Relaxed surfaces of VAs2 (I4/mcm)

Miller indices refer to the conventional cell with roughly a = 5.8 Å, c = 5.4 Å. A slab's termination, or an adsorbate's site, needn't be the most stable one. Unless it was free, the lattice is the bulk crystal's, which may come from another functional.

A (112) slab (40 As and 20 V atoms), relaxed in r2SCAN:
60
Lattice="8.1988 0 0 0 10.0475 0 0 0 25.441" pbc="T T F"
As 2.05 3.291 7.466
As 2.05 8.314 7.466
As 4.927 1.794 7.941
As 7.372 1.794 7.941
As 4.927 6.817 7.941
As 7.372 6.817 7.941
V 4.114 4.384 8.24
V 8.184 4.384 8.24
V 4.114 9.408 8.24
V 8.184 9.408 8.24
As 2.05 0.975 8.545
As 2.05 5.999 8.545
As 6.149 4.516 9.702
As 6.149 9.539 9.702
V 0.011 0.971 10.393
V 4.088 0.971 10.393
As 0.844 3.453 10.438
As 3.255 3.453 10.438
V 0.011 5.994 10.393
V 4.088 5.994 10.393
As 0.844 8.476 10.438
As 3.255 8.476 10.438
As 6.149 2.468 11.046
As 6.149 7.492 11.046
As 2.05 1.021 12.02
As 2.05 6.045 12.02
As 4.934 0.018 12.72
As 7.364 0.018 12.72
V 4.104 2.53 12.72
V 8.195 2.53 12.72
As 4.934 5.042 12.72
As 7.364 5.042 12.72
V 4.104 7.554 12.72
V 8.195 7.554 12.72
As 2.05 4.039 13.421
As 2.05 9.063 13.421
As 6.149 2.592 14.395
As 6.149 7.616 14.395
As 0.844 1.608 15.003
As 3.255 1.608 15.003
V 0.011 4.09 15.048
V 4.088 4.09 15.048
As 0.844 6.632 15.003
As 3.255 6.632 15.003
V 0.011 9.113 15.048
V 4.088 9.113 15.048
As 6.149 0.545 15.739
As 6.149 5.568 15.739
As 2.05 4.085 16.896
As 2.05 9.109 16.896
V 4.114 0.676 17.201
V 8.184 0.676 17.201
V 4.114 5.7 17.201
V 8.184 5.7 17.201
As 4.927 3.267 17.5
As 7.372 3.267 17.5
As 4.927 8.291 17.5
As 7.372 8.291 17.5
As 2.05 1.77 17.975
As 2.05 6.794 17.975

A (101) slab (24 As and 12 V atoms), relaxed in r2SCAN:
36
Lattice="5.7974 0 0 0 8.2063 0 0 0 25.6553" pbc="T T F"
As 0.907 3.212 7.254
As 3.805 7.315 7.254
V 5.604 1.096 7.894
V 2.705 5.199 7.894
As 3.812 2.877 7.989
As 0.913 6.98 7.989
As 2.025 1.62 9.176
As 4.924 5.723 9.176
V 5.787 3.208 9.765
V 2.889 7.311 9.765
As 4.874 0.752 10.245
As 1.975 4.855 10.245
As 3.747 3.588 11.352
As 0.848 7.691 11.352
V 2.902 1.067 11.868
V 0.004 5.17 11.868
As 0.849 2.658 12.186
As 3.747 6.761 12.186
As 4.949 1.468 13.469
As 2.05 5.571 13.469
V 2.895 3.058 13.788
V 5.794 7.161 13.788
As 2.051 0.537 14.303
As 4.95 4.64 14.303
As 0.923 3.374 15.411
As 3.822 7.477 15.411
V 0.01 0.917 15.89
V 2.909 5.02 15.89
As 3.772 2.505 16.479
As 0.874 6.608 16.479
As 1.986 1.248 17.667
As 4.884 5.351 17.667
V 0.193 3.029 17.762
V 3.092 7.132 17.762
As 4.891 0.914 18.401
As 1.992 5.017 18.401

A (213) slab (64 As and 32 V atoms), relaxed in r2SCAN:
96
Lattice="10.0475 0 0 3.3451 12.5244 0 0 0 26.1943" pbc="T T F"
As 5.286 12.039 7.428
As 10.31 12.039 7.428
As 3.939 9.139 7.579
As 8.963 9.139 7.579
V 7.914 11.272 7.648
V 12.938 11.272 7.648
As 1.833 1.987 7.831
As 6.857 1.987 7.831
As 3.319 5.013 7.9
As 8.343 5.013 7.9
V 4.411 2.802 8.281
V 9.435 2.802 8.281
As 5.98 4.804 8.944
As 11.003 4.804 8.944
V 4.361 6.995 8.969
V 9.384 6.995 8.969
As 6.849 7.676 8.993
As 11.872 7.676 8.993
As 4.555 0.54 9.378
As 9.579 0.54 9.378
As 6.805 10.025 9.531
As 11.828 10.025 9.531
V 4.336 10.894 9.7
V 9.36 10.894 9.7
V 0.984 2.441 10.408
V 6.008 2.441 10.408
As 3.452 3.259 10.591
As 8.476 3.259 10.591
As 2.498 0.292 10.683
As 7.522 0.292 10.683
As 4.469 8.605 10.939
As 9.493 8.605 10.939
As 3.454 5.636 11.014
As 8.478 5.636 11.014
V 5.97 6.429 11.197
V 10.994 6.429 11.197
V 5.92 10.495 11.99
V 10.944 10.495 11.99
As 3.389 11.329 12.097
As 8.413 11.329 12.097
As 2.425 8.337 12.245
As 7.448 8.337 12.245
As 6.052 4.14 12.415
As 11.076 4.14 12.415
As 5.064 1.193 12.558
As 10.087 1.193 12.558
V 2.547 2.007 12.703
V 7.571 2.007 12.703
V 2.513 6.034 13.491
V 7.537 6.034 13.491
As 5.02 6.848 13.637
As 10.044 6.848 13.637
As 4.032 3.9 13.78
As 9.056 3.9 13.78
As 5.981 12.228 13.949
As 11.005 12.228 13.949
As 5.016 9.236 14.097
As 10.04 9.236 14.097
V 7.509 10.07 14.204
V 12.533 10.07 14.204
V 4.114 1.612 14.997
V 9.138 1.612 14.997
As 1.606 2.405 15.18
As 6.63 2.405 15.18
As 3.936 11.96 15.256
As 8.96 11.96 15.256
As 2.563 7.749 15.511
As 7.586 7.749 15.511
As 1.608 4.782 15.604
As 6.632 4.782 15.604
V 4.076 5.6 15.786
V 9.1 5.6 15.786
V 4.069 9.671 16.495
V 9.093 9.671 16.495
As 6.625 10.54 16.663
As 11.648 10.54 16.663
As 5.529 7.501 16.817
As 10.552 7.501 16.817
As 3.235 0.365 17.201
As 8.259 0.365 17.201
V 0.7 1.046 17.225
V 5.723 1.046 17.225
As 4.104 3.237 17.25
As 9.128 3.237 17.25
V 5.673 5.239 17.913
V 10.697 5.239 17.913
As 1.741 3.028 18.295
As 6.765 3.028 18.295
As 3.227 6.054 18.363
As 8.251 6.054 18.363
V 5.515 9.293 18.547
V 10.539 9.293 18.547
As 4.466 11.426 18.615
As 9.49 11.426 18.615
As 3.119 8.526 18.766
As 8.143 8.526 18.766
